Relaxed structures: Fm-3m BaF2(110) on Fm-3m K2S(110)

3 cells of BaF2(110) on 2 of K2S(110), with [1-1-2] along [001]; the film is strained by −2.3% and −2.3% in the plane and +2.2% along its normal. The learned potential PET-MAD placed the film on the substrate, for up to three pairs of terminations. DFT then relaxed up to 6 Å on each side of the interface, with the rest of the substrate held and the rest of the film rigid, and the same atoms of each slab alone.

The interface (27 Ba, 54 F, 28 K and 14 S atoms), relaxed in r2SCAN+rVV10:
123
Lattice="0 7.3655 0 -10.4163 0 0 0 0 50.4" pbc="T T F"
K -7.815 1.71 7.14
K -2.607 1.71 7.14
K -7.815 5.657 7.139
K -2.607 5.657 7.139
S -5.212 7.364 7.307
S -0.004 7.364 7.307
S -7.818 3.683 9.655
S -2.61 3.683 9.655
K -5.211 1.86 9.768
K -0.003 1.86 9.768
K -5.211 5.505 9.772
K -0.003 5.505 9.772
S -5.208 0 12.319
S 0 0 12.319
K -7.812 1.841 12.319
K -2.604 1.841 12.319
K -7.812 5.524 12.319
K -2.604 5.524 12.319
K -5.208 1.841 14.923
K 0 1.841 14.923
S -7.812 3.683 14.923
S -2.604 3.683 14.923
K -5.208 5.524 14.923
K 0 5.524 14.923
S -5.208 0 17.527
S 0 0 17.527
K -7.812 1.841 17.527
K -2.604 1.841 17.527
K -7.812 5.524 17.527
K -2.604 5.524 17.527
K -5.094 1.821 20.091
K -5.338 5.396 20.054
K -10.306 5.573 20.114
K -0.063 1.881 20.162
S -7.857 3.632 20.175
S -2.581 3.699 20.164
K -2.579 5.759 22.376
K -7.518 1.675 22.542
S -5.223 7.178 22.463
S -10.376 0.154 22.714
K -8.393 5.291 23.283
K -2.7 1.474 23.356
F -6.771 1.854 25.304
F -9.921 4.159 25.311
F -2.957 6.848 25.399
Ba -9.356 1.576 25.471
F -4.628 4.326 25.472
F -8.165 6.604 25.507
Ba -5.592 6.785 25.461
F -1.508 2.001 25.578
Ba -2.097 4.446 25.688
Ba -5.725 3.041 27.529
F -8.36 2.922 27.642
Ba -9.094 5.416 27.642
F -10.039 0.528 27.694
F -4.83 0.593 27.668
Ba -2.237 0.648 27.712
F -3.061 3.153 27.715
F -6.494 5.51 27.678
F -1.316 5.526 27.778
Ba -9.143 1.786 29.906
F -6.528 1.84 29.863
F -1.361 1.793 29.917
F -4.856 4.222 29.876
F -10.001 4.265 29.897
F -8.31 6.657 29.882
Ba -5.692 6.712 29.903
F -3.073 6.759 29.907
Ba -2.229 4.271 29.956
F -4.839 0.548 32.134
F -10.009 0.601 32.135
Ba -2.216 0.574 32.134
F -8.311 3.003 32.134
Ba -5.688 3.029 32.134
F -3.065 3.056 32.135
Ba -9.16 5.484 32.134
F -6.537 5.511 32.135
F -1.367 5.458 32.134
Ba -9.16 1.801 34.358
F -6.537 1.829 34.358
F -1.367 1.776 34.358
F -4.839 4.231 34.358
F -10.009 4.284 34.358
Ba -2.216 4.256 34.358
F -8.311 6.686 34.358
Ba -5.688 6.711 34.358
F -3.065 6.739 34.358
F -4.839 0.548 36.581
F -10.009 0.601 36.582
Ba -2.216 0.574 36.581
F -8.311 3.003 36.581
Ba -5.688 3.029 36.581
F -3.065 3.056 36.582
Ba -9.16 5.484 36.581
F -6.537 5.511 36.582
F -1.367 5.458 36.581
Ba -9.16 1.801 38.797
F -6.533 1.835 38.824
F -1.369 1.773 38.824
F -4.841 4.228 38.824
F -10.005 4.29 38.824
Ba -2.216 4.256 38.797
F -8.313 6.683 38.824
Ba -5.688 6.712 38.797
F -3.061 6.745 38.824
F -4.845 0.541 41.031
F -10.002 0.612 41.034
F -8.317 2.996 41.031
F -3.057 3.067 41.034
F -6.53 5.522 41.034
F -1.373 5.451 41.031
Ba -2.216 0.574 41.099
Ba -5.688 3.029 41.099
Ba -9.16 5.484 41.099
Ba -9.159 1.801 43.147
Ba -2.215 4.256 43.147
Ba -5.687 6.711 43.147
F -6.592 1.749 43.222
F -1.311 1.853 43.232
F -10.064 4.205 43.222
F -4.783 4.308 43.232
F -3.12 6.66 43.222
F -8.255 6.763 43.232

The strained slab of Fm-3m BaF2(110) alone (27 Ba and 54 F atoms), relaxed in r2SCAN+rVV10:
81
Lattice="0 7.3655 0 -10.4163 0 0 0 0 32" pbc="T T F"
F -6.581 1.75 7.14
F -1.313 1.836 7.137
F -10.053 4.206 7.14
F -4.785 4.291 7.137
F -8.257 6.746 7.137
F -3.109 6.661 7.14
Ba -9.155 1.793 7.202
Ba -2.211 4.248 7.202
Ba -5.683 6.703 7.202
F -4.842 0.528 9.324
F -9.996 0.605 9.323
Ba -2.211 0.566 9.263
F -8.314 2.983 9.324
Ba -5.683 3.021 9.263
F -3.051 3.06 9.323
F -1.37 5.438 9.324
Ba -9.155 5.476 9.263
F -6.523 5.515 9.323
F -6.529 1.825 11.537
F -1.365 1.763 11.537
F -4.837 4.218 11.537
F -10.001 4.28 11.537
F -8.309 6.673 11.537
F -3.057 6.735 11.537
Ba -9.155 1.793 11.562
Ba -2.211 4.248 11.562
Ba -5.683 6.703 11.562
F -4.834 0.539 13.776
F -10.004 0.592 13.777
Ba -2.211 0.565 13.776
F -8.306 2.995 13.776
Ba -5.683 3.02 13.776
F -3.06 3.047 13.777
F -1.362 5.45 13.776
Ba -9.155 5.475 13.776
F -6.532 5.503 13.777
Ba -9.155 1.792 15.999
F -6.532 1.82 16
F -1.362 1.767 16
F -4.834 4.222 16
Ba -2.211 4.248 15.999
F -10.004 4.275 16
F -8.306 6.677 16
Ba -5.683 6.703 15.999
F -3.06 6.73 16
F -4.834 0.539 18.223
F -10.004 0.592 18.224
Ba -2.211 0.565 18.223
F -8.306 2.995 18.223
Ba -5.683 3.02 18.223
F -3.06 3.047 18.224
F -1.362 5.45 18.223
Ba -9.155 5.475 18.223
F -6.532 5.503 18.224
Ba -9.155 1.793 20.439
Ba -2.211 4.248 20.439
Ba -5.683 6.703 20.439
F -6.528 1.826 20.465
F -1.364 1.764 20.466
F -4.836 4.22 20.466
F -10 4.281 20.465
F -8.308 6.675 20.466
F -3.056 6.737 20.465
F -4.84 0.532 22.673
F -9.997 0.603 22.675
Ba -2.211 0.566 22.741
F -8.312 2.987 22.673
Ba -5.683 3.021 22.741
F -3.053 3.058 22.675
F -1.368 5.442 22.673
Ba -9.155 5.476 22.741
F -6.525 5.514 22.675
Ba -9.154 1.792 24.789
Ba -2.21 4.247 24.789
Ba -5.682 6.703 24.789
F -6.587 1.741 24.864
F -1.306 1.844 24.874
F -10.059 4.196 24.864
F -4.778 4.299 24.874
F -3.115 6.651 24.864
F -8.25 6.754 24.874
